Relaxed crystal structures

Rb2GeTeO6 (R3), relaxed in r2SCAN+rVV10:
{"group": "R3", "cell": {"a": 5.215, "c": 19.38}, "sites": [["Rb", "3a", 0, 0, 0], ["Rb", "3a", 0, 0, 0.28], ["Ge", "3a", 0, 0, 0.4743], ["Te", "3a", 0, 0, 0.8051], ["O", "9b", 0.0012, 0.5989, 0.1964], ["O", "9b", 0.0054, 0.4047, 0.0826]]}
